Relaxed structures from a DFT study of the reaction B2H6(g) → BH3* + BH3* (dissociative adsorption; the two halves go to opposite ends of two neighbouring dimers) at whichever two nearby dimer atoms give the lowest path (bare Si and bare Si) on clean Si(001)-2×1

They can include metastable forms and reference structures, such as a clean host or a free molecule. Learned potentials proposed many of the starting structures, and made any amorphous part.

A slab (B2H38Si112), relaxed in r2SCAN+rVV10 with the first 64 atoms held:
152
Lattice="15.3748 0 0 0 15.3748 0 0 0 25" pbc="T T F"
H 1.922 0.789 6
H 5.766 0.789 6
H 9.609 0.789 6
H 13.453 0.789 6
H 1.922 3.055 6
H 5.766 3.055 6
H 9.609 3.055 6
H 13.453 3.055 6
H 1.922 4.633 6
H 5.766 4.633 6
H 9.609 4.633 6
H 13.453 4.633 6
H 1.922 6.899 6
H 5.766 6.899 6
H 9.609 6.899 6
H 13.453 6.899 6
H 1.922 8.476 6
H 5.766 8.476 6
H 9.609 8.476 6
H 13.453 8.476 6
H 1.922 10.742 6
H 5.766 10.742 6
H 9.609 10.742 6
H 13.453 10.742 6
H 1.922 12.32 6
H 5.766 12.32 6
H 9.609 12.32 6
H 13.453 12.32 6
H 1.922 14.586 6
H 5.766 14.586 6
H 9.609 14.586 6
H 13.453 14.586 6
Si 1.922 1.922 6.968
Si 5.766 1.922 6.968
Si 9.609 1.922 6.968
Si 13.453 1.922 6.968
Si 1.922 5.766 6.968
Si 5.766 5.766 6.968
Si 9.609 5.766 6.968
Si 13.453 5.766 6.968
Si 1.922 9.609 6.968
Si 5.766 9.609 6.968
Si 9.609 9.609 6.968
Si 13.453 9.609 6.968
Si 1.922 13.453 6.968
Si 5.766 13.453 6.968
Si 9.609 13.453 6.968
Si 13.453 13.453 6.968
Si 0 1.922 8.327
Si 3.844 1.922 8.327
Si 7.687 1.922 8.327
Si 11.531 1.922 8.327
Si 0 5.766 8.327
Si 3.844 5.766 8.327
Si 7.687 5.766 8.327
Si 11.531 5.766 8.327
Si 0 9.609 8.327
Si 3.844 9.609 8.327
Si 7.687 9.609 8.327
Si 11.531 9.609 8.327
Si 0 13.453 8.327
Si 3.844 13.453 8.327
Si 7.687 13.453 8.327
Si 11.531 13.453 8.327
Si 3.861 0 9.687
Si 7.626 0 9.684
Si 11.546 0 9.685
Si 15.309 0 9.681
Si 3.909 3.843 9.683
Si 7.671 3.844 9.685
Si 11.594 3.844 9.682
Si 15.359 3.844 9.685
Si 3.861 7.688 9.687
Si 7.626 7.688 9.684
Si 11.546 7.687 9.685
Si 15.309 7.688 9.682
Si 3.909 11.531 9.68
Si 7.673 11.531 9.685
Si 11.595 11.531 9.68
Si 15.357 11.531 9.683
Si 1.889 0.001 10.939
Si 1.955 3.843 10.941
Si 9.639 3.844 10.941
Si 1.889 7.687 10.94
Si 9.58 7.689 10.945
Si 1.952 11.531 10.935
Si 9.642 11.533 10.94
Si 9.58 15.372 10.945
Si 5.739 0 11.144
Si 13.423 -0.001 11.139
Si 5.794 3.843 11.144
Si 13.482 3.845 11.14
Si 5.739 7.686 11.143
Si 13.422 7.688 11.14
Si 5.794 11.533 11.14
Si 13.481 11.531 11.139
Si 1.922 1.921 12.269
Si 9.611 1.922 12.267
Si 1.921 5.766 12.269
Si 9.609 5.764 12.269
Si 1.919 9.612 12.265
Si 9.612 9.612 12.265
Si 1.917 13.45 12.262
Si 9.611 13.452 12.271
Si 13.452 1.921 12.546
Si 13.449 5.767 12.547
Si 5.769 9.611 12.548
Si 13.443 9.61 12.548
Si 13.444 13.451 12.546
Si 5.767 1.922 12.556
Si 5.766 5.764 12.554
Si 5.77 13.452 12.551
Si 0.102 1.81 13.801
Si 7.799 1.818 13.806
Si 3.736 2.028 13.808
Si 11.427 2.028 13.799
Si 3.736 5.656 13.806
Si 11.424 5.664 13.803
Si 0.102 5.873 13.8
Si 7.795 5.873 13.808
Si 0.098 9.498 13.798
Si 7.807 9.517 13.784
Si 3.739 9.712 13.796
Si 11.42 9.731 13.809
Si 3.734 13.347 13.791
Si 11.424 13.331 13.808
Si 0.099 13.559 13.796
Si 7.806 13.551 13.794
Si 0.979 3.841 14.537
Si 8.69 3.846 14.539
Si 2.848 7.685 14.533
Si 10.543 7.699 14.532
Si 0.97 11.528 14.537
Si 2.849 15.372 14.537
Si 10.552 15.367 14.524
Si 8.631 11.534 14.659
Si 8.318 7.702 15.243
Si 3.204 11.532 15.243
Si 8.331 15.369 15.247
Si 3.202 3.842 15.262
Si 10.914 3.844 15.259
Si 0.624 7.687 15.26
Si 10.929 11.532 15.308
Si 0.623 15.37 15.26
H 5.768 13.374 16.078
H 7.883 11.437 16.397
H 5.888 11.455 16.854
B 5.811 12.766 17.096
B 7.09 11.616 17.322
H 7.069 12.877 17.579
H 5.061 12.95 17.996
H 7.271 10.959 18.29

A slab (B2H38Si112), relaxed in r2SCAN+rVV10 with the first 64 atoms held:
152
Lattice="15.3748 0 0 0 15.3748 0 0 0 25" pbc="T T F"
H 1.922 0.789 6
H 5.766 0.789 6
H 9.609 0.789 6
H 13.453 0.789 6
H 1.922 3.055 6
H 5.766 3.055 6
H 9.609 3.055 6
H 13.453 3.055 6
H 1.922 4.633 6
H 5.766 4.633 6
H 9.609 4.633 6
H 13.453 4.633 6
H 1.922 6.899 6
H 5.766 6.899 6
H 9.609 6.899 6
H 13.453 6.899 6
H 1.922 8.476 6
H 5.766 8.476 6
H 9.609 8.476 6
H 13.453 8.476 6
H 1.922 10.742 6
H 5.766 10.742 6
H 9.609 10.742 6
H 13.453 10.742 6
H 1.922 12.32 6
H 5.766 12.32 6
H 9.609 12.32 6
H 13.453 12.32 6
H 1.922 14.586 6
H 5.766 14.586 6
H 9.609 14.586 6
H 13.453 14.586 6
Si 1.922 1.922 6.968
Si 5.766 1.922 6.968
Si 9.609 1.922 6.968
Si 13.453 1.922 6.968
Si 1.922 5.766 6.968
Si 5.766 5.766 6.968
Si 9.609 5.766 6.968
Si 13.453 5.766 6.968
Si 1.922 9.609 6.968
Si 5.766 9.609 6.968
Si 9.609 9.609 6.968
Si 13.453 9.609 6.968
Si 1.922 13.453 6.968
Si 5.766 13.453 6.968
Si 9.609 13.453 6.968
Si 13.453 13.453 6.968
Si 0 1.922 8.327
Si 3.844 1.922 8.327
Si 7.687 1.922 8.327
Si 11.531 1.922 8.327
Si 0 5.766 8.327
Si 3.844 5.766 8.327
Si 7.687 5.766 8.327
Si 11.531 5.766 8.327
Si 0 9.609 8.327
Si 3.844 9.609 8.327
Si 7.687 9.609 8.327
Si 11.531 9.609 8.327
Si 0 13.453 8.327
Si 3.844 13.453 8.327
Si 7.687 13.453 8.327
Si 11.531 13.453 8.327
Si 3.862 0 9.686
Si 7.626 0 9.683
Si 11.548 0 9.685
Si 15.311 -0.001 9.681
Si 3.909 3.843 9.682
Si 7.673 3.843 9.685
Si 11.593 3.845 9.684
Si 15.358 3.844 9.686
Si 3.859 7.687 9.686
Si 7.621 7.686 9.679
Si 11.547 7.687 9.685
Si 15.311 7.687 9.681
Si 3.908 11.531 9.682
Si 7.67 11.534 9.683
Si 11.593 11.53 9.684
Si 15.357 11.531 9.686
Si 1.891 0 10.939
Si 9.581 0.001 10.944
Si 1.954 3.844 10.94
Si 9.639 3.851 10.945
Si 1.889 7.688 10.941
Si 9.575 7.689 10.936
Si 1.953 11.529 10.941
Si 9.636 11.536 10.941
Si 5.74 0 11.143
Si 5.796 3.842 11.14
Si 13.48 3.845 11.144
Si 5.737 7.688 11.14
Si 13.426 7.686 11.14
Si 5.795 11.533 11.14
Si 13.48 11.526 11.143
Si 13.425 15.371 11.141
Si 1.923 1.922 12.266
Si 9.612 1.925 12.266
Si 1.923 5.766 12.269
Si 9.602 5.772 12.271
Si 1.922 9.608 12.272
Si 9.604 9.614 12.254
Si 1.922 13.453 12.265
Si 9.612 13.455 12.274
Si 13.457 1.919 12.547
Si 5.773 5.763 12.544
Si 5.775 9.612 12.545
Si 13.452 13.449 12.55
Si 5.769 1.921 12.552
Si 13.452 5.769 12.554
Si 13.45 9.602 12.553
Si 5.77 13.453 12.552
Si 0.107 1.81 13.802
Si 7.8 1.819 13.803
Si 3.739 2.028 13.803
Si 11.43 2.017 13.796
Si 3.747 5.655 13.796
Si 11.409 5.668 13.786
Si 0.108 5.87 13.807
Si 7.791 5.891 13.81
Si 0.105 9.495 13.81
Si 7.799 9.489 13.798
Si 3.748 9.722 13.797
Si 11.401 9.694 13.769
Si 11.43 13.332 13.811
Si 3.738 13.35 13.801
Si 0.107 13.556 13.8
Si 7.798 13.556 13.809
Si 2.846 0.001 14.536
Si 0.992 3.838 14.537
Si 8.67 3.858 14.529
Si 2.878 7.689 14.525
Si 0.99 11.527 14.535
Si 8.68 11.518 14.528
Si 10.55 15.363 14.541
Si 10.583 7.69 14.682
Si 10.9 3.841 15.231
Si 10.904 11.5 15.245
Si 8.327 0.001 15.258
Si 3.217 3.845 15.258
Si 0.662 7.683 15.26
Si 8.271 7.691 15.309
Si 3.214 11.534 15.255
Si 0.621 15.369 15.265
H 13.21 7.765 16.21
H 11.129 7.875 16.43
H 12.133 6.068 16.665
B 12.222 7.364 16.723
B 12.132 6.181 17.993
H 12.273 7.514 18.015
H 13.148 5.709 18.385
H 11.064 5.903 18.423

A slab (B2H38Si112), relaxed in r2SCAN+rVV10 with the first 64 atoms held:
152
Lattice="15.3748 0 0 0 15.3748 0 0 0 25" pbc="T T F"
H 1.922 0.789 6
H 5.766 0.789 6
H 9.609 0.789 6
H 13.453 0.789 6
H 1.922 3.055 6
H 5.766 3.055 6
H 9.609 3.055 6
H 13.453 3.055 6
H 1.922 4.633 6
H 5.766 4.633 6
H 9.609 4.633 6
H 13.453 4.633 6
H 1.922 6.899 6
H 5.766 6.899 6
H 9.609 6.899 6
H 13.453 6.899 6
H 1.922 8.476 6
H 5.766 8.476 6
H 9.609 8.476 6
H 13.453 8.476 6
H 1.922 10.742 6
H 5.766 10.742 6
H 9.609 10.742 6
H 13.453 10.742 6
H 1.922 12.32 6
H 5.766 12.32 6
H 9.609 12.32 6
H 13.453 12.32 6
H 1.922 14.586 6
H 5.766 14.586 6
H 9.609 14.586 6
H 13.453 14.586 6
Si 1.922 1.922 6.968
Si 5.766 1.922 6.968
Si 9.609 1.922 6.968
Si 13.453 1.922 6.968
Si 1.922 5.766 6.968
Si 5.766 5.766 6.968
Si 9.609 5.766 6.968
Si 13.453 5.766 6.968
Si 1.922 9.609 6.968
Si 5.766 9.609 6.968
Si 9.609 9.609 6.968
Si 13.453 9.609 6.968
Si 1.922 13.453 6.968
Si 5.766 13.453 6.968
Si 9.609 13.453 6.968
Si 13.453 13.453 6.968
Si 0 1.922 8.327
Si 3.844 1.922 8.327
Si 7.687 1.922 8.327
Si 11.531 1.922 8.327
Si 0 5.766 8.327
Si 3.844 5.766 8.327
Si 7.687 5.766 8.327
Si 11.531 5.766 8.327
Si 0 9.609 8.327
Si 3.844 9.609 8.327
Si 7.687 9.609 8.327
Si 11.531 9.609 8.327
Si 0 13.453 8.327
Si 3.844 13.453 8.327
Si 7.687 13.453 8.327
Si 11.531 13.453 8.327
Si 3.861 0 9.684
Si 7.626 0 9.682
Si 11.549 0 9.685
Si 15.312 -0.001 9.682
Si 3.908 3.844 9.681
Si 7.672 3.844 9.684
Si 11.593 3.845 9.685
Si 15.357 3.844 9.686
Si 3.859 7.687 9.685
Si 7.623 7.686 9.681
Si 11.545 7.686 9.686
Si 15.31 7.687 9.681
Si 3.908 11.531 9.681
Si 7.672 11.533 9.683
Si 11.593 11.531 9.684
Si 15.357 11.531 9.687
Si 1.891 -0.001 10.94
Si 9.581 0.002 10.942
Si 1.953 3.843 10.94
Si 9.638 3.853 10.945
Si 1.889 7.687 10.94
Si 9.575 7.689 10.941
Si 1.954 11.53 10.94
Si 9.637 11.534 10.943
Si 5.738 -0.001 11.139
Si 5.795 3.845 11.137
Si 13.481 3.843 11.145
Si 5.736 7.688 11.138
Si 13.426 7.687 11.14
Si 5.795 11.53 11.138
Si 13.48 11.529 11.146
Si 13.427 15.371 11.143
Si 1.925 1.921 12.267
Si 9.611 1.928 12.264
Si 1.922 5.765 12.267
Si 9.601 5.77 12.276
Si 1.922 9.608 12.268
Si 9.606 9.613 12.261
Si 1.925 13.452 12.268
Si 9.612 13.457 12.272
Si 5.767 1.923 12.544
Si 5.769 5.765 12.543
Si 5.774 9.61 12.545
Si 5.77 13.451 12.546
Si 13.46 1.917 12.551
Si 13.454 5.767 12.552
Si 13.451 9.604 12.553
Si 13.454 13.451 12.556
Si 0.113 1.81 13.806
Si 7.793 1.819 13.796
Si 3.743 2.031 13.8
Si 11.428 2.007 13.795
Si 3.743 5.657 13.796
Si 11.414 5.667 13.785
Si 0.108 5.872 13.806
Si 7.784 5.895 13.812
Si 0.106 9.5 13.805
Si 7.796 9.489 13.803
Si 3.746 9.719 13.796
Si 11.405 9.693 13.775
Si 3.744 13.343 13.8
Si 11.427 13.335 13.814
Si 0.112 13.558 13.805
Si 7.795 13.556 13.803
Si 2.868 -0.001 14.537
Si 0.996 3.842 14.536
Si 8.654 3.859 14.523
Si 2.868 7.689 14.529
Si 0.996 11.528 14.536
Si 8.676 11.519 14.527
Si 10.529 15.36 14.541
Si 10.597 7.687 14.698
Si 10.888 3.835 15.218
Si 10.9 11.503 15.244
Si 8.304 0.002 15.259
Si 3.22 3.846 15.259
Si 0.649 7.687 15.259
Si 8.278 7.692 15.312
Si 3.222 11.529 15.259
Si 0.645 15.372 15.263
H 11.203 7.969 16.395
H 11.771 5.956 16.665
H 13.178 7.435 16.709
B 12.034 7.204 16.913
B 11.364 5.963 17.932
H 10.182 5.898 17.999
H 11.731 7.249 18.168
H 12.105 5.272 18.547

A slab (B2H38Si112), relaxed in r2SCAN+rVV10 with the first 64 atoms held:
152
Lattice="15.3748 0 0 0 15.3748 0 0 0 25" pbc="T T F"
H 1.922 0.789 6
H 5.766 0.789 6
H 9.609 0.789 6
H 13.453 0.789 6
H 1.922 3.055 6
H 5.766 3.055 6
H 9.609 3.055 6
H 13.453 3.055 6
H 1.922 4.633 6
H 5.766 4.633 6
H 9.609 4.633 6
H 13.453 4.633 6
H 1.922 6.899 6
H 5.766 6.899 6
H 9.609 6.899 6
H 13.453 6.899 6
H 1.922 8.476 6
H 5.766 8.476 6
H 9.609 8.476 6
H 13.453 8.476 6
H 1.922 10.742 6
H 5.766 10.742 6
H 9.609 10.742 6
H 13.453 10.742 6
H 1.922 12.32 6
H 5.766 12.32 6
H 9.609 12.32 6
H 13.453 12.32 6
H 1.922 14.586 6
H 5.766 14.586 6
H 9.609 14.586 6
H 13.453 14.586 6
Si 1.922 1.922 6.968
Si 5.766 1.922 6.968
Si 9.609 1.922 6.968
Si 13.453 1.922 6.968
Si 1.922 5.766 6.968
Si 5.766 5.766 6.968
Si 9.609 5.766 6.968
Si 13.453 5.766 6.968
Si 1.922 9.609 6.968
Si 5.766 9.609 6.968
Si 9.609 9.609 6.968
Si 13.453 9.609 6.968
Si 1.922 13.453 6.968
Si 5.766 13.453 6.968
Si 9.609 13.453 6.968
Si 13.453 13.453 6.968
Si 0 1.922 8.327
Si 3.844 1.922 8.327
Si 7.687 1.922 8.327
Si 11.531 1.922 8.327
Si 0 5.766 8.327
Si 3.844 5.766 8.327
Si 7.687 5.766 8.327
Si 11.531 5.766 8.327
Si 0 9.609 8.327
Si 3.844 9.609 8.327
Si 7.687 9.609 8.327
Si 11.531 9.609 8.327
Si 0 13.453 8.327
Si 3.844 13.453 8.327
Si 7.687 13.453 8.327
Si 11.531 13.453 8.327
Si 3.857 0 9.689
Si 7.621 0 9.682
Si 11.546 0 9.689
Si 15.311 0 9.682
Si 3.903 3.84 9.678
Si 7.67 3.846 9.691
Si 11.59 3.844 9.683
Si 15.358 3.84 9.678
Si 3.862 7.687 9.684
Si 7.62 7.687 9.684
Si 11.556 7.687 9.684
Si 15.327 7.687 9.684
Si 3.903 11.535 9.678
Si 7.67 11.529 9.691
Si 11.59 11.53 9.683
Si 15.358 11.535 9.678
Si 1.887 0 10.946
Si 9.573 0 10.943
Si 1.947 3.837 10.933
Si 9.584 7.687 10.929
Si 1.947 11.539 10.934
Si 9.641 3.85 10.955
Si 1.903 7.687 10.954
Si 9.641 11.524 10.955
Si 5.737 0 11.145
Si 13.427 0 11.143
Si 5.785 3.838 11.137
Si 13.483 3.836 11.13
Si 5.734 7.687 11.147
Si 13.44 7.687 11.136
Si 5.785 11.537 11.137
Si 13.482 11.539 11.131
Si 1.922 1.922 12.272
Si 9.606 1.922 12.276
Si 1.952 5.748 12.256
Si 9.61 5.785 12.277
Si 1.952 9.626 12.255
Si 9.61 9.589 12.276
Si 1.922 13.453 12.273
Si 9.606 13.452 12.276
Si 5.743 5.752 12.544
Si 13.464 5.757 12.532
Si 5.743 9.623 12.545
Si 13.463 9.618 12.532
Si 5.763 1.92 12.556
Si 13.459 1.923 12.552
Si 5.764 13.454 12.555
Si 13.459 13.451 12.551
Si 0.107 1.808 13.814
Si 7.792 1.814 13.816
Si 3.735 2.026 13.811
Si 11.43 2.027 13.8
Si 3.717 5.646 13.802
Si 11.45 5.664 13.801
Si 0.123 5.787 13.769
Si 7.769 5.848 13.78
Si 7.769 9.525 13.78
Si 0.123 9.586 13.769
Si 3.717 9.729 13.802
Si 11.45 9.713 13.801
Si 11.43 13.349 13.8
Si 3.736 13.351 13.811
Si 0.107 13.567 13.814
Si 7.791 13.558 13.815
Si 2.84 0.001 14.543
Si 10.549 0 14.543
Si 8.679 3.844 14.543
Si 8.679 11.529 14.543
Si 1.042 3.802 14.563
Si 10.617 7.688 14.568
Si 1.04 11.572 14.563
Si 3.069 7.688 14.764
Si 0.715 7.687 15.005
Si 8.302 7.686 15.188
Si 0.614 0 15.275
Si 3.256 3.835 15.284
Si 10.91 3.846 15.252
Si 3.255 11.54 15.283
Si 10.91 11.53 15.252
Si 8.326 15.373 15.266
H 3.235 7.688 16.361
B 1.855 7.688 16.688
H 6.301 7.69 16.669
B 7.47 7.689 17.023
H 1.844 6.647 17.277
H 1.843 8.73 17.275
H 7.827 8.718 17.547
H 7.825 6.662 17.551

A slab (B2H38Si112), relaxed in r2SCAN+rVV10 with the first 64 atoms held:
152
Lattice="15.3748 0 0 0 15.3748 0 0 0 25" pbc="T T F"
H 1.922 0.789 6
H 5.766 0.789 6
H 9.609 0.789 6
H 13.453 0.789 6
H 1.922 3.055 6
H 5.766 3.055 6
H 9.609 3.055 6
H 13.453 3.055 6
H 1.922 4.633 6
H 5.766 4.633 6
H 9.609 4.633 6
H 13.453 4.633 6
H 1.922 6.899 6
H 5.766 6.899 6
H 9.609 6.899 6
H 13.453 6.899 6
H 1.922 8.476 6
H 5.766 8.476 6
H 9.609 8.476 6
H 13.453 8.476 6
H 1.922 10.742 6
H 5.766 10.742 6
H 9.609 10.742 6
H 13.453 10.742 6
H 1.922 12.32 6
H 5.766 12.32 6
H 9.609 12.32 6
H 13.453 12.32 6
H 1.922 14.586 6
H 5.766 14.586 6
H 9.609 14.586 6
H 13.453 14.586 6
Si 1.922 1.922 6.968
Si 5.766 1.922 6.968
Si 9.609 1.922 6.968
Si 13.453 1.922 6.968
Si 1.922 5.766 6.968
Si 5.766 5.766 6.968
Si 9.609 5.766 6.968
Si 13.453 5.766 6.968
Si 1.922 9.609 6.968
Si 5.766 9.609 6.968
Si 9.609 9.609 6.968
Si 13.453 9.609 6.968
Si 1.922 13.453 6.968
Si 5.766 13.453 6.968
Si 9.609 13.453 6.968
Si 13.453 13.453 6.968
Si 0 1.922 8.327
Si 3.844 1.922 8.327
Si 7.687 1.922 8.327
Si 11.531 1.922 8.327
Si 0 5.766 8.327
Si 3.844 5.766 8.327
Si 7.687 5.766 8.327
Si 11.531 5.766 8.327
Si 0 9.609 8.327
Si 3.844 9.609 8.327
Si 7.687 9.609 8.327
Si 11.531 9.609 8.327
Si 0 13.453 8.327
Si 3.844 13.453 8.327
Si 7.687 13.453 8.327
Si 11.531 13.453 8.327
Si 3.857 0 9.687
Si 7.622 0 9.681
Si 11.547 0 9.691
Si 15.311 0 9.683
Si 3.901 3.84 9.679
Si 7.668 3.846 9.691
Si 11.588 3.843 9.682
Si 15.358 3.84 9.679
Si 3.866 7.687 9.683
Si 7.621 7.687 9.682
Si 11.556 7.687 9.684
Si 15.332 7.687 9.685
Si 3.9 11.535 9.679
Si 7.668 11.529 9.691
Si 11.588 11.532 9.682
Si 15.358 11.535 9.679
Si 1.888 0 10.946
Si 9.573 0 10.943
Si 1.945 3.837 10.938
Si 9.584 7.687 10.93
Si 1.945 11.538 10.938
Si 9.64 3.85 10.954
Si 1.909 7.687 10.955
Si 9.64 11.525 10.954
Si 5.737 0 11.142
Si 13.429 0 11.148
Si 5.783 3.842 11.137
Si 13.48 3.83 11.129
Si 5.737 7.687 11.146
Si 13.443 7.687 11.134
Si 5.783 11.533 11.137
Si 13.48 11.544 11.129
Si 1.925 1.92 12.273
Si 9.606 1.923 12.275
Si 1.972 5.75 12.26
Si 9.609 5.785 12.276
Si 1.972 9.624 12.259
Si 9.61 9.59 12.275
Si 1.925 13.455 12.274
Si 9.606 13.452 12.276
Si 5.766 1.921 12.549
Si 5.738 5.754 12.545
Si 13.452 5.753 12.525
Si 5.738 9.621 12.545
Si 13.452 9.621 12.525
Si 5.766 13.454 12.548
Si 13.46 1.922 12.56
Si 13.461 13.452 12.559
Si 0.115 1.801 13.82
Si 7.789 1.815 13.812
Si 3.743 2.023 13.807
Si 11.426 2.026 13.804
Si 0.115 5.743 13.753
Si 3.721 5.696 13.819
Si 11.446 5.661 13.803
Si 7.766 5.851 13.776
Si 7.766 9.523 13.775
Si 0.115 9.63 13.752
Si 3.721 9.679 13.818
Si 11.446 9.716 13.803
Si 11.427 13.349 13.804
Si 3.743 13.353 13.807
Si 0.114 13.573 13.821
Si 7.789 13.557 13.812
Si 2.856 0.001 14.545
Si 10.537 0 14.543
Si 8.672 3.846 14.541
Si 8.673 11.527 14.541
Si 1.078 3.784 14.56
Si 10.616 7.688 14.565
Si 1.076 11.59 14.56
Si 0.941 7.687 14.753
Si 3.271 7.687 14.996
Si 8.303 7.687 15.185
Si 0.632 0 15.282
Si 8.313 -0.001 15.266
Si 3.285 3.846 15.265
Si 10.901 3.846 15.255
Si 3.283 11.529 15.263
Si 10.902 11.53 15.257
H 0.71 7.686 16.336
B 2.109 7.688 16.676
H 6.32 7.706 16.68
B 7.489 7.699 17.029
H 2.086 6.649 17.268
H 2.084 8.73 17.265
H 7.86 8.727 17.544
H 7.845 6.673 17.558
